Relaxed surfaces of SrO (Fm-3m)

Miller indices refer to the conventional cell with roughly a = 5.2 Å. A slab's termination, or an adsorbate's site, needn't be the most stable one. Unless it was free, the lattice is the bulk crystal's, which may come from another functional.

A (100) slab (3 O and 3 Sr atoms), relaxed in RPBE:
6
Lattice="3.7177 0 0 0 3.7177 0 0 0 20.6576" pbc="T T F"
Sr 0 0 7.738
O 1.859 1.859 7.779
O 0 0 10.329
Sr 1.859 1.859 10.329
Sr 0 0 12.92
O 1.859 1.859 12.879

A (100) slab with N added as an adsorbate (1 N, 6 O and 6 Sr atoms, net moment 1 μB), relaxed in RPBE with the first 8 atoms held:
13
Lattice="3.7177 3.7177 0 -3.7177 3.7177 0 0 0 20.6576" pbc="T T F"
Sr 0 0 6.488
O -1.859 1.859 6.529
O 1.859 1.859 6.529
Sr 0 3.718 6.488
O 0 0 9.079
Sr -1.859 1.859 9.079
Sr 1.859 1.859 9.079
O 0 3.718 9.079
O 1.856 5.573 11.489
O 1.861 1.862 11.684
Sr -3.716 3.718 11.927
Sr 0.001 3.717 11.862
N -1.852 1.863 12.899
